Relaxed point defects in SnPOF7 (Pbca)

Each is one defect in a periodic cell, named by the atoms that it adds and removes. Nearby atoms may have rearranged, and its site needn't be the most stable one. Unless it was free, the lattice is the bulk crystal's, which may come from another functional.

V in place of one Sn atom (F56O8P8Sn7V, charge +1), loosely relaxed in r2SCAN+rVV10:
80
Lattice="-10.0151 0 0 0 0 -10.4497 0 -11.0096 0" pbc="T T T"
F -7.145 -6.963 -10.152
F -8.049 -1.187 -10.185
F -1.932 -6.779 -10.127
F -3.114 -1.324 -10.084
V -8.572 -10.57 -9.992
Sn -6.565 -5.131 -9.933
O -9.351 -8.78 -9.788
O -5.635 -3.216 -9.787
F -4.648 -5.771 -9.298
F -0.301 -0.229 -9.336
F -9.581 -6.347 -9.242
F -5.441 -0.819 -9.169
P -9.506 -7.75 -8.731
P -5.501 -2.251 -8.692
F -8.135 -10.508 -8.329
F -7.01 -4.995 -8.07
F -0.725 -7.978 -7.908
F -3.347 -7.703 -7.923
F -1.644 -2.198 -7.936
F -5.694 -7.933 -7.796
F -4.294 -2.462 -7.82
F -9.314 -2.435 -7.816
F -8.378 -7.776 -7.735
F -6.658 -2.246 -7.722
F -2.998 -10.433 -7.622
F -2.001 -4.915 -7.618
P -4.478 -7.703 -6.925
P -0.512 -2.213 -6.936
F -4.585 -6.281 -6.453
F -0.4 -0.785 -6.473
F -9.661 -5.765 -6.388
F -5.354 -0.245 -6.372
O -4.363 -8.696 -5.852
O -0.628 -3.197 -5.859
Sn -3.433 -10.585 -5.752
Sn -1.567 -5.095 -5.749
F -2.119 -6.931 -5.568
F -6.973 -6.772 -5.576
F -2.876 -1.41 -5.557
F -8.022 -1.213 -5.608
F -1.941 -9.749 -4.895
F -7.112 -9.596 -4.907
F -3.047 -4.237 -4.892
F -7.885 -4.073 -4.92
Sn -8.446 -5.905 -4.72
Sn -6.55 -0.416 -4.685
O -9.38 -7.809 -4.605
O -5.64 -2.307 -4.574
F -4.638 -10.759 -4.067
F -0.35 -5.243 -4.083
F -9.591 -10.22 -3.972
F -5.425 -4.727 -3.989
P -9.493 -8.788 -3.522
P -5.521 -3.308 -3.508
F -8.01 -6.074 -2.849
F -7.009 -0.551 -2.817
F -3.319 -8.814 -2.7
F -1.657 -3.268 -2.688
F -0.682 -8.568 -2.634
F -5.681 -8.531 -2.609
F -9.311 -3.057 -2.583
F -4.308 -3.088 -2.634
F -8.348 -8.785 -2.532
F -6.659 -3.306 -2.515
F -2.999 -6.069 -2.375
F -1.943 -0.523 -2.372
P -4.471 -8.762 -1.736
P -0.509 -3.278 -1.716
F -4.645 -10.178 -1.235
F -0.405 -4.692 -1.224
F -9.609 -10.681 -1.069
F -5.356 -5.254 -1.141
O -4.356 -7.792 -0.644
O -0.606 -2.271 -0.64
Sn -3.417 -5.894 -0.503
Sn -1.643 -0.464 -0.474
F -7.213 -9.876 -0.294
F -8.039 -4.197 -0.285
F -2.853 -4.065 -0.292
F -2.106 -9.627 -0.247

V in place of one Sn atom (F56O8P8Sn7V, charge -1, atomic moments summing to 1.9 μB), loosely relaxed in r2SCAN+rVV10:
80
Lattice="-10.0151 0 0 0 0 -10.4497 0 -11.0096 0" pbc="T T T"
F -7.069 -6.878 -10.132
F -1.967 -6.748 -10.113
F -3.015 -1.246 -10.132
F -7.727 -1.393 -10.028
V -8.389 -10.623 -9.928
O -9.342 -8.688 -9.879
Sn -6.584 -5.029 -9.936
O -5.69 -3.135 -9.873
F -4.657 -5.713 -9.301
F -5.411 -0.682 -9.263
F -0.344 -0.31 -9.268
F -9.576 -6.291 -9.18
P -9.467 -7.752 -8.782
P -5.628 -2.1 -8.826
F -8.069 -10.43 -8.138
F -7.009 -4.859 -8.063
F -4.406 -2.361 -7.952
F -0.669 -7.969 -7.893
F -3.341 -7.7 -7.924
F -9.328 -2.454 -7.858
F -1.679 -2.234 -7.948
F -5.691 -7.943 -7.822
F -8.344 -7.737 -7.76
F -6.716 -2.106 -7.782
F -3.01 -10.386 -7.604
F -2.015 -4.94 -7.612
P -0.519 -2.213 -6.99
P -4.487 -7.707 -6.946
F -4.6 -6.282 -6.478
F -0.416 -0.793 -6.513
F -9.662 -5.787 -6.361
F -5.369 -0.23 -6.383
O -4.374 -8.684 -5.856
O -0.624 -3.194 -5.897
Sn -3.442 -10.581 -5.741
Sn -1.557 -5.077 -5.747
F -2.895 -1.409 -5.564
F -8.081 -1.292 -5.558
F -2.142 -6.9 -5.516
F -6.951 -6.809 -5.535
F -1.965 -9.744 -4.855
F -7.136 -9.602 -4.887
F -3.043 -4.223 -4.883
F -7.875 -4.13 -4.919
Sn -8.45 -5.955 -4.697
Sn -6.586 -0.43 -4.731
O -5.641 -2.324 -4.612
O -9.386 -7.833 -4.532
F -4.661 -10.763 -4.083
F -0.349 -5.248 -4.076
F -5.415 -4.724 -3.974
F -9.599 -10.236 -3.923
P -5.531 -3.294 -3.518
P -9.491 -8.816 -3.443
F -7 -0.627 -2.865
F -8.001 -6.091 -2.828
F -3.374 -8.835 -2.659
F -1.652 -3.284 -2.707
F -0.689 -8.582 -2.58
F -9.324 -3.082 -2.589
F -4.327 -3.054 -2.641
F -8.344 -8.809 -2.472
F -5.713 -8.59 -2.532
F -6.675 -3.297 -2.538
F -3.025 -6.122 -2.392
F -2.004 -0.596 -2.324
P -4.504 -8.833 -1.657
P -0.518 -3.308 -1.706
F -0.432 -4.754 -1.285
F -4.614 -10.255 -1.2
F -5.363 -5.234 -1.159
F -9.653 -10.79 -1.12
O -4.384 -7.828 -0.594
O -0.623 -2.356 -0.608
Sn -3.462 -5.927 -0.523
Sn -1.482 -0.38 -0.465
F -8.094 -4.26 -0.374
F -2.907 -4.089 -0.374
F -6.962 -9.84 -0.296
F -2.171 -9.582 -0.326

V in place of one Sn atom (F56O8P8Sn7V, atomic moments summing to 1 μB), loosely relaxed in r2SCAN+rVV10:
80
Lattice="-10.0151 0 0 0 0 -10.4497 0 -11.0096 0" pbc="T T T"
F -7.083 -6.94 -10.149
F -1.935 -6.751 -10.126
F -7.955 -1.3 -10.065
F -3.048 -1.258 -10.128
V -8.526 -10.62 -9.924
Sn -6.56 -5.097 -9.929
O -9.366 -8.735 -9.801
O -5.647 -3.187 -9.823
F -4.638 -5.746 -9.298
F -0.355 -0.242 -9.299
F -9.56 -6.311 -9.203
F -5.419 -0.781 -9.211
P -9.488 -7.743 -8.738
P -5.518 -2.206 -8.741
F -8.18 -10.533 -8.202
F -6.998 -4.944 -8.063
F -0.701 -7.936 -7.876
F -3.339 -7.7 -7.925
F -4.305 -2.436 -7.873
F -1.655 -2.206 -7.941
F -5.688 -7.936 -7.808
F -9.318 -2.444 -7.83
F -6.657 -2.205 -7.751
F -8.364 -7.754 -7.725
F -3.003 -10.415 -7.612
F -2.007 -4.92 -7.613
P -0.513 -2.212 -6.958
P -4.476 -7.702 -6.935
F -4.587 -6.278 -6.466
F -0.404 -0.789 -6.483
F -9.661 -5.763 -6.372
F -5.353 -0.245 -6.377
O -4.361 -8.689 -5.856
O -0.627 -3.193 -5.874
Sn -3.433 -10.583 -5.745
Sn -1.561 -5.082 -5.748
F -2.878 -1.408 -5.556
F -8.036 -1.243 -5.593
F -2.127 -6.911 -5.543
F -6.961 -6.777 -5.548
F -1.942 -9.742 -4.891
F -7.115 -9.6 -4.914
F -3.046 -4.231 -4.894
F -7.887 -4.093 -4.916
Sn -8.45 -5.921 -4.706
Sn -6.556 -0.423 -4.705
O -9.384 -7.814 -4.576
O -5.633 -2.315 -4.589
F -4.642 -10.756 -4.075
F -0.351 -5.244 -4.08
F -9.592 -10.222 -3.962
F -5.42 -4.726 -3.979
P -9.492 -8.797 -3.493
P -5.521 -3.302 -3.509
F -8.007 -6.075 -2.839
F -7.004 -0.583 -2.84
F -3.33 -8.833 -2.686
F -1.654 -3.285 -2.7
F -0.686 -8.576 -2.615
F -5.677 -8.521 -2.598
F -9.318 -3.067 -2.583
F -4.312 -3.075 -2.633
F -8.346 -8.793 -2.514
F -6.663 -3.298 -2.524
F -3.001 -6.087 -2.386
F -1.991 -0.564 -2.372
P -4.477 -8.779 -1.713
P -0.516 -3.291 -1.71
F -4.674 -10.19 -1.226
F -0.414 -4.72 -1.249
F -9.659 -10.765 -1.096
F -5.352 -5.244 -1.149
O -4.354 -7.798 -0.631
O -0.628 -2.313 -0.625
Sn -3.427 -5.9 -0.516
Sn -1.55 -0.405 -0.499
F -7.212 -9.925 -0.367
F -2.179 -9.596 -0.32
F -8.051 -4.237 -0.314
F -2.877 -4.068 -0.322
